Relaxed surfaces of GaV8 (R-3)

Miller indices refer to the conventional cell with roughly a = 7.3 Å, c = 7.8 Å. A slab's termination, or an adsorbate's site, needn't be the most stable one. Unless it was free, the lattice is the bulk crystal's, which may come from another functional.

A (10-11) slab (3 Ga and 24 V atoms, net moment 7.2 μB), relaxed in r2SCAN with the first 11 atoms held:
27
Lattice="4.978 0 0 -0.4072 4.9613 0 0 0 28.8074" pbc="T T F"
V 2.228 0.72 11.644
Ga 4.164 4.519 12.222
V 1.529 3.357 12.799
V 3.679 2.129 13.328
V 0.998 1.083 13.889
V 2.814 4.895 14.504
V 0.128 3.702 14.881
V 2.351 2.552 15.496
V 4.648 1.507 16.057
V 1.821 0.278 16.586
Ga 3.756 4.077 17.163
Ga 4.877 0.099 7.457
V 1.911 4.042 7.902
V 4.141 2.613 8.41
V 1.414 1.566 8.971
V 3.603 0.429 9.621
V 0.552 4.174 9.948
V 2.776 3.031 10.514
V 0.078 1.949 11.108
V 1.091 2.881 17.727
V 3.287 1.692 18.271
V 0.57 0.612 18.863
V 2.378 4.399 19.389
V 4.676 3.194 19.849
V 1.99 2.098 20.381
V 4.254 0.89 20.881
V 1.207 4.66 21.421

A (10-11) slab (6 Ga and 48 V atoms, net moment 10.9 μB), relaxed in r2SCAN with the first 24 atoms held:
54
Lattice="4.978 0 0 0.8144 9.9227 0 0 0 29.3849" pbc="T T F"
V 1.529 0.205 11.693
V 1.936 5.167 11.693
V 0.535 3.124 12.222
V 0.943 8.085 12.222
Ga 4.164 0.884 12.799
Ga 4.571 5.845 12.799
V 3.221 3.605 13.376
V 3.628 8.566 13.376
V 1.821 1.563 13.905
V 2.228 6.524 13.905
V 0.998 4.32 14.467
V 1.405 9.281 14.467
V 4.648 2.199 15.082
V 5.056 7.16 15.082
V 3.272 0.011 15.458
V 3.679 4.973 15.458
V 2.351 2.851 16.073
V 2.759 7.812 16.073
V 1.121 0.647 16.635
V 1.529 5.609 16.635
V 5.106 3.566 17.163
V 5.513 8.527 17.163
Ga 3.756 1.326 17.741
Ga 4.164 6.287 17.741
V 1.097 2.839 7.478
Ga 4.668 0.576 7.937
Ga 4.965 5.353 7.986
V 3.66 3.123 8.527
V 4.263 8.107 8.464
V 2.25 1.078 8.928
V 2.572 5.949 8.884
V 1.814 8.813 9.528
V 1.385 3.853 9.597
V 5.075 1.784 10.169
V 5.472 6.687 10.152
V 4.506 9.5 10.488
V 4.055 4.507 10.554
V 2.785 2.407 11.146
V 3.191 7.358 11.068
V 2.808 4.065 18.334
V 3.193 9.024 18.291
V 1.819 6.93 18.85
V 1.423 1.988 18.883
V 0.594 4.744 19.35
V 0.957 9.728 19.432
V 4.24 2.679 20.038
V 4.59 7.598 19.961
V 2.836 0.426 20.357
V 3.161 5.423 20.421
V 1.903 3.242 20.953
V 2.288 8.152 20.95
V 0.693 5.939 21.429
V 0.612 0.929 21.47
V 4.884 8.809 21.948

A (01-12) slab (4 Ga and 32 V atoms, net moment 7.7 μB), relaxed in r2SCAN:
36
Lattice="4.978 0 0 0 7.3223 0 0 0 27.4256" pbc="T T F"
V 3.943 5.966 7.51
V 1.536 7.149 7.714
V 4.257 1.044 8.037
V 2.035 2.385 8.354
Ga 4.628 3.611 8.721
V 2.344 4.881 9.094
V 0.107 6.11 9.564
V 2.835 7.314 9.781
V 0.61 1.252 10.134
V 3.27 2.359 10.633
V 1.037 3.645 10.98
V 3.714 4.792 11.276
V 1.554 6.064 11.684
Ga 4.194 7.315 12.045
V 1.839 1.235 12.391
V 4.661 2.506 12.83
V 2.35 3.658 13.107
V 0.143 4.916 13.461
V 2.799 6.067 13.965
V 0.592 0.003 14.318
V 3.259 1.155 14.596
V 1.103 2.427 15.035
Ga 3.726 3.668 15.381
V 1.388 4.92 15.742
V 4.206 6.191 16.149
V 1.905 0.017 16.446
V 4.65 1.302 16.792
V 2.332 2.409 17.291
V 0.107 3.669 17.644
V 2.835 4.874 17.862
V 0.598 6.103 18.331
Ga 3.292 0.05 18.705
V 0.907 1.277 19.072
V 3.663 2.617 19.389
V 1.406 3.835 19.711
V 3.978 5.017 19.916

A (2-1-13) slab (5 Ga and 40 V atoms, net moment 4.3 μB), relaxed in r2SCAN:
45
Lattice="4.978 0 0 -0.4072 11.4824 0 0 0 23.2746" pbc="T T F"
V 0.205 0.146 7.448
V 0.726 2.58 7.424
Ga 3.834 6.467 7.395
V 1.516 7.817 7.438
V 4.247 9.139 7.446
V 1.914 10.341 7.384
V 2.962 1.328 7.528
V 3.455 3.818 7.505
V 1.28 5.212 7.488
V 4.774 4.564 9.441
V 2.924 8.323 9.444
V 1.476 0.735 9.523
V 2.005 3.24 9.464
V 0.256 7.137 9.52
V 0.719 9.656 9.507
V 4.273 2.038 9.559
V 2.47 5.779 9.589
Ga 3.371 10.919 9.559
V 2.869 1.27 11.639
Ga 3.349 3.905 11.637
V 1.006 5.204 11.615
V 3.829 6.541 11.636
V 1.5 7.732 11.577
V 4.291 9.03 11.551
V 0.221 0.079 11.697
V 0.714 2.607 11.66
V 2.001 10.263 11.724
V 4.228 2.031 13.686
V 2.425 5.772 13.716
Ga 2.92 8.374 13.715
V 1.465 0.674 13.754
V 1.925 3.247 13.834
V 4.694 4.571 13.811
V 0.244 7.076 13.751
V 0.594 9.637 13.768
V 3.367 10.97 13.83
V 3.737 6.483 15.747
V 0.441 2.598 15.786
V 3.244 3.993 15.77
V 1.515 7.665 15.827
V 2.044 10.155 15.828
V -0.202 11.477 15.837
Ga 2.864 1.344 15.879
V 0.995 5.231 15.85
V 4.378 8.952 15.89

A (10-10) slab (5 Ga and 40 V atoms, net moment 1.2 μB), relaxed in r2SCAN:
45
Lattice="7.3223 0 0 0 7.8854 0 0 0 23.1453" pbc="T T F"
V 2.408 1.021 7.337
Ga 7.276 5.292 7.35
V 0.026 0.088 7.418
V 4.888 1.743 7.402
V 4.768 4.331 7.42
V 2.428 6.249 7.423
V 4.968 6.957 7.358
V 7.313 2.615 7.473
V 2.276 3.669 7.465
V 6.133 0.921 9.441
V 1.232 1.741 9.427
V 6.061 3.546 9.387
V 1.15 7.017 9.449
Ga 3.644 0.009 9.494
V 3.647 2.656 9.455
V 1.219 4.36 9.538
V 3.616 5.26 9.478
V 6.006 6.209 9.531
V 4.929 4.322 11.514
V 2.424 6.177 11.508
V 0.01 7.855 11.549
V 2.393 0.935 11.631
V 4.811 1.711 11.558
Ga 0 2.628 11.573
V 2.511 3.546 11.587
V 7.313 5.288 11.596
V 4.898 6.966 11.637
V 6.103 0.897 13.607
V 1.317 6.933 13.614
V 3.675 2.601 13.69
V 6.09 3.516 13.718
V 1.189 4.336 13.705
Ga 3.678 5.248 13.652
V 6.173 6.125 13.696
V 3.706 7.883 13.668
V 1.261 1.711 13.758
V 2.555 0.926 15.726
V 5.046 1.588 15.68
V 0.009 2.642 15.673
V 2.434 3.514 15.744
V 7.296 5.169 15.728
V 4.895 6.893 15.722
V 4.914 4.236 15.808
V 2.355 6.186 15.787
Ga 0.046 7.85 15.796

A (12-32) slab (6 Ga and 48 V atoms, net moment 14 μB), relaxed in r2SCAN:
54
Lattice="6.7459 0 0 -0.601 8.8337 0 0 0 26.5075" pbc="T T F"
V 6.045 2.114 7.397
V 2.028 0.826 7.559
V 4.14 8.384 7.773
V 0.228 6.972 8.024
Ga 2.789 5.799 8.21
V 5.283 4.625 8.293
V 1.591 3.252 8.504
V 4.053 1.793 8.888
V 0.073 0.473 8.999
V 2.148 8.099 9.311
V 4.828 6.736 9.534
V 0.698 5.322 9.707
V 3.542 4.044 10.009
Ga 6.158 2.805 10.147
V 2.063 1.492 10.351
V 4.854 0.14 10.626
V 0.112 7.622 10.847
V 2.797 6.265 11.093
V 5.489 5.074 11.377
V 1.485 3.709 11.537
V 4.077 2.323 11.816
V 0.125 1.019 12.059
Ga 2.17 8.577 12.239
V 4.822 7.29 12.395
V 0.872 5.946 12.659
V 3.466 4.585 12.907
V 6.198 3.217 13.091
V 2.118 2.042 13.417
V 4.85 0.673 13.601
V 0.097 8.146 13.849
V 2.893 6.802 14.113
Ga 5.545 5.515 14.268
V 1.445 4.24 14.449
V 4.239 2.935 14.691
V 0.085 1.549 14.97
V 2.827 0.184 15.13
V 4.918 7.827 15.415
V 0.857 6.47 15.66
V 3.462 5.118 15.881
V 6.253 3.766 16.156
Ga 2.158 2.453 16.361
V 4.775 1.214 16.499
V 0.271 8.77 16.8
V 2.888 7.356 16.973
V 5.567 5.993 17.196
V 1.497 4.785 17.509
V 4.263 3.466 17.619
V -0.021 2.006 18.004
V 3.033 0.634 18.215
Ga 4.926 8.293 18.298
V 0.741 7.12 18.484
V 3.575 5.708 18.735
V 6.288 4.433 18.949
V 2.271 3.145 19.11

A (22-43) slab (7 Ga and 56 V atoms, net moment 15.9 μB), relaxed in r2SCAN:
63
Lattice="6.7459 0 0 2.772 12.0438 0 0 0 23.7086" pbc="T T F"
V 4.395 8.215 7.349
V 4.113 1.313 7.427
V 3.018 5.271 7.362
V 6.806 6.658 7.424
V 8.103 9.543 7.382
Ga 5.603 10.736 7.419
V 3.068 11.973 7.436
V 1.484 2.737 7.457
V 5.568 4.084 7.483
V 6.24 1.975 8.792
V 7.656 4.747 8.827
V 4.878 6.116 8.843
Ga 2.232 7.42 8.849
V 2.175 0.755 8.891
V 3.502 3.35 8.851
V 6.33 8.69 8.898
V 3.517 10.046 8.861
V 7.625 11.431 8.891
V 0.123 0.039 10.306
V 4.256 1.405 10.313
V 1.47 2.77 10.296
Ga 5.567 4.043 10.371
V 2.936 5.335 10.389
V 6.88 6.68 10.367
V 4.273 8.09 10.379
V 8.282 9.47 10.418
V 5.611 10.692 10.365
V 2.225 7.358 11.794
V 6.24 8.728 11.825
V 3.626 10.127 11.814
V 7.596 11.49 11.809
Ga 2.171 0.716 11.854
V 6.265 1.986 11.9
V 3.489 3.35 11.894
V 7.62 4.749 11.884
V 4.89 6.119 11.914
V 1.503 2.784 13.344
V 5.578 4.007 13.291
V 2.841 5.387 13.33
V 6.98 6.796 13.342
V 4.179 8.142 13.319
Ga 8.293 9.433 13.337
V 0.086 0.028 13.395
V 4.219 1.394 13.402
V 5.644 10.707 13.412
V 2.167 0.677 14.818
V 6.235 2.046 14.818
V 3.598 3.43 14.848
V 7.53 4.787 14.811
Ga 4.882 6.057 14.86
V 2.236 7.361 14.866
V 6.204 8.73 14.881
V 3.612 10.127 14.857
V 7.62 11.502 14.917
V 8.292 9.392 16.226
V 0.229 0.119 16.282
V 4.046 1.504 16.273
Ga 1.511 2.741 16.289
V 5.757 3.934 16.327
V 7.054 6.819 16.284
V 4.097 8.205 16.346
V 5.63 10.739 16.251
V 2.719 5.261 16.36

A (02-21) slab (4 Ga and 32 V atoms, net moment 4 μB), relaxed in r2SCAN:
36
Lattice="6.7459 0 0 -2.772 6.1501 0 0 0 25.9216" pbc="T T F"
V 2.354 3.745 7.415
V -2.368 5.613 7.666
V 2.69 0.935 8.079
V 4.576 2.646 8.211
Ga -0.048 4.31 8.58
V 2.067 5.921 8.922
V 0.061 1.483 9.121
V 2.057 2.973 9.616
V 4.056 4.543 9.811
V 2.049 0.113 10.236
V 4.089 1.685 10.508
V -0.665 3.215 10.933
V 1.299 4.87 11.171
Ga 6.153 0.362 11.493
V 1.478 2.023 11.844
V 3.426 3.642 12.067
V -1.293 5.189 12.493
V 3.493 0.627 12.754
V 5.424 2.329 13.168
V 0.692 3.917 13.428
V 2.719 5.464 13.855
V 0.693 0.933 14.078
Ga 2.764 2.594 14.429
V -1.9 4.236 14.751
V 0.064 5.891 14.989
V 4.828 1.271 15.413
V 0.123 2.843 15.685
V 2.089 4.563 16.111
V -2.658 6.133 16.306
V 2.11 1.473 16.801
V 4.078 3.185 17
Ga -0.553 4.796 17.342
V 4.341 0.31 17.711
V -0.519 2.021 17.843
V 1.767 3.493 18.256
V 3.791 5.361 18.507

A (11-20) slab (3 Ga and 24 V atoms, net moment 4.4 μB), relaxed in r2SCAN with the first 9 atoms held:
27
Lattice="4.978 0 0 -0.8144 6.6966 0 0 0 24.3929" pbc="T T F"
V 3.166 1.088 10.941
Ga -0.407 3.348 10.941
V 0.998 5.608 10.941
V 0.485 0.797 12.092
V 1.936 2.99 12.188
V 3.221 5.286 12.205
V 0.535 4.759 13.339
V 2.635 0.358 13.355
V 4.086 2.551 13.452
V 1.319 2.184 7.388
V 2.754 4.428 7.391
Ga 4.133 6.623 7.434
V 3.661 1.956 8.525
V 0.067 4.218 8.457
V 1.57 6.365 8.494
V 0.957 1.429 9.641
V 2.232 3.728 9.653
V 3.68 5.874 9.835
Ga 0.009 0.008 14.562
V 1.38 2.264 14.642
V 2.767 4.451 14.623
V 0.036 4.117 15.734
V 1.515 6.284 15.796
V 3.59 1.889 15.858
V 0.992 1.479 16.965
V 2.209 3.775 16.96
V 3.769 5.92 17.037

A (21-31) slab (5 Ga and 40 V atoms, net moment 6.2 μB), relaxed in r2SCAN with the first 17 atoms held:
45
Lattice="4.978 0 0 -1.2216 10.6913 0 0 0 25.6946" pbc="T T F"
V 3.679 4.683 10.885
Ga 4.571 1.892 11.092
V -0.737 9.793 11.3
V 0.128 6.796 11.535
V 0.998 4.015 11.866
V 1.936 1.129 12.142
V 1.413 8.947 12.337
V 2.351 6.061 12.612
V 3.221 3.28 12.943
V 4.086 0.283 13.178
Ga 3.756 8.184 13.386
V -0.33 5.393 13.593
V 0.535 2.396 13.828
V 0.184 10.307 14.16
V 1.121 7.42 14.435
V 1.821 4.548 14.63
V 2.759 1.661 14.905
V 1.188 1.914 7.386
V 1.08 9.898 7.701
V 1.683 7.06 7.874
V 2.685 4.111 8.125
V 3.601 1.317 8.368
V 3.319 9.038 8.555
Ga 4.148 6.29 8.771
V 0.081 3.542 9.004
V 0.953 0.5 9.267
V 0.61 8.381 9.597
V 1.537 5.538 9.85
V 2.234 2.675 10.012
V 1.95 10.464 10.336
V 2.821 7.668 10.655
V 2.355 9.523 15.213
V 3.278 6.606 15.459
Ga 4.17 3.79 15.652
V 0.034 0.986 15.882
V -0.318 8.689 16.113
V 0.539 5.923 16.417
V 1.52 2.996 16.697
V 2.13 0.129 16.997
V 1.882 8 17.127
V 2.781 5.188 17.477
V 3.883 2.121 17.716
Ga 3.316 10.068 17.86
V -0.693 7.405 18.1
V 0.168 4.479 18.347

A (11-23) slab (5 Ga and 40 V atoms, net moment 7.7 μB), relaxed in r2SCAN with the first 17 atoms held:
45
Lattice="4.978 0 0 0.4072 11.4824 0 0 0 25.8593" pbc="T T F"
V 1.936 8.441 11.494
V 3.221 0.752 11.55
V 5.056 4.695 11.56
V 0.998 1.867 12.227
V 2.759 5.71 12.174
Ga 4.571 9.53 12.2
V 3.679 2.882 12.841
V 0.535 6.825 12.85
V 2.228 10.618 12.907
V 1.529 3.963 13.629
V 4.648 0.216 13.695
V 3.221 7.756 13.686
V 2.351 1.232 14.309
Ga 4.164 5.051 14.335
V 0.998 8.871 14.362
V 0.128 2.346 14.985
V 3.679 9.886 14.976
V 4.33 9.5 7.412
Ga 5.042 6.904 8.081
V 1.893 10.665 8.104
V 4.234 0.208 8.688
V 1.069 4.373 8.658
V 2.689 7.913 8.677
V 2.019 1.465 9.343
V 3.659 5.159 9.455
V 0.522 9.097 9.478
Ga 4.58 2.516 10.049
V 3.208 10.165 10.042
V 1.436 6.314 10.18
V 0.988 11.292 10.726
V 2.237 3.604 10.807
V 4.101 7.338 10.775
V 1.813 6.12 15.073
V 1.482 10.96 15.746
V 2.777 3.316 15.795
V 4.568 7.228 15.773
V 2.282 8.186 16.421
Ga 3.737 0.557 16.475
V 0.556 4.405 16.467
V 1.334 1.729 17.146
V 3.131 5.445 17.132
V 4.876 9.324 17.06
V 0.682 6.477 17.742
V 4.071 2.869 17.782
V 1.742 3.88 18.503

A (3-1-21) slab (5 Ga and 40 V atoms, net moment 13.3 μB), relaxed in r2SCAN:
45
Lattice="4.978 0 0 1.2216 10.6913 0 0 0 25.7302" pbc="T T F"
V 2.864 4.214 7.416
V 3.096 0.416 7.686
V 4.751 2.421 7.95
V 4.439 6.564 7.859
Ga 5.826 8.836 8.386
V 0.825 4.516 8.74
V 0.897 0.342 8.907
V 2.155 6.648 9.092
V 2.332 2.399 9.259
V 3.404 8.891 9.493
V 3.559 4.599 9.752
V 3.605 0.279 10.03
V 4.899 6.829 10.225
Ga 4.975 2.501 10.601
V 1.327 8.922 10.96
V 1.338 4.754 11.108
V 1.396 0.393 11.36
V 2.75 6.848 11.562
V 2.622 2.586 11.868
V 4.006 9.023 12.093
V 4.017 4.671 12.317
V 4.099 0.501 12.525
Ga 5.385 6.907 12.865
V 0.472 2.622 13.205
V 1.776 9.143 13.413
V 1.786 4.791 13.637
V 1.949 0.536 13.862
V 3.042 6.966 14.168
V 3.175 2.73 14.37
V 4.454 9.06 14.622
V 4.465 4.892 14.771
Ga 4.574 0.622 15.129
V 0.894 6.985 15.506
V 0.966 2.844 15.701
V 2.234 9.215 15.978
V 2.389 4.923 16.237
V 2.238 0.724 16.472
V 3.638 7.166 16.638
V 3.674 2.781 16.823
V 4.967 9.298 16.99
Ga 4.944 4.978 17.344
V 4.798 0.702 17.78
V 1.354 7.25 17.871
V 1.475 2.707 18.044
V 2.929 9.6 18.314

A (3-2-12) slab (6 Ga and 48 V atoms, net moment 12.1 μB), relaxed in r2SCAN with the first 20 atoms held:
54
Lattice="6.7459 0 0 0.601 8.8337 0 0 0 26.6382" pbc="T T F"
V 2.087 7.735 11.166
Ga 6.746 6.069 11.376
V 4.659 4.403 11.586
V 2.735 2.792 11.918
V 0.698 1.203 12.042
V 6.013 8.473 12.302
V 4.106 6.7 12.498
V 2.074 5.137 12.758
V 6.783 3.548 12.882
V 4.859 1.936 13.214
Ga 2.772 0.27 13.424
V 1.286 7.438 13.634
V 6.108 5.826 13.966
V 4.071 4.238 14.09
V 2.039 2.674 14.35
V 0.132 0.901 14.546
V 5.447 8.171 14.806
V 3.41 6.583 14.93
V 1.486 4.971 15.262
Ga 6.145 3.305 15.472
Ga 6.72 0.012 7.455
V 5.428 7.007 7.639
V 3.303 5.437 7.936
V 1.092 3.841 8.043
V 5.933 2.364 8.301
V 4.139 0.564 8.453
V 2.69 7.859 8.693
V 0.744 6.32 8.819
V 5.478 4.698 9.21
Ga 3.379 3.036 9.306
V 1.305 1.331 9.466
V 6.703 8.554 9.916
V 4.682 6.986 9.962
V 2.631 5.411 10.249
V 0.717 3.664 10.417
V 5.427 2.093 10.688
V 3.41 0.523 10.835
V 4.073 1.624 15.693
V 2.141 0.046 15.99
V 0.718 7.303 16.169
V 5.421 5.691 16.416
V 3.454 3.956 16.586
V 1.464 2.391 16.882
V 6.205 0.808 17.057
V 4.846 7.978 17.302
Ga 2.77 6.297 17.564
V 0.658 4.714 17.683
V 5.397 3.095 17.963
V 3.564 1.494 18.231
V 2.245 8.807 18.35
V 6.917 7.158 18.548
V 5.023 5.345 18.802
V 2.811 3.868 18.871
V 0.776 2.307 19.17
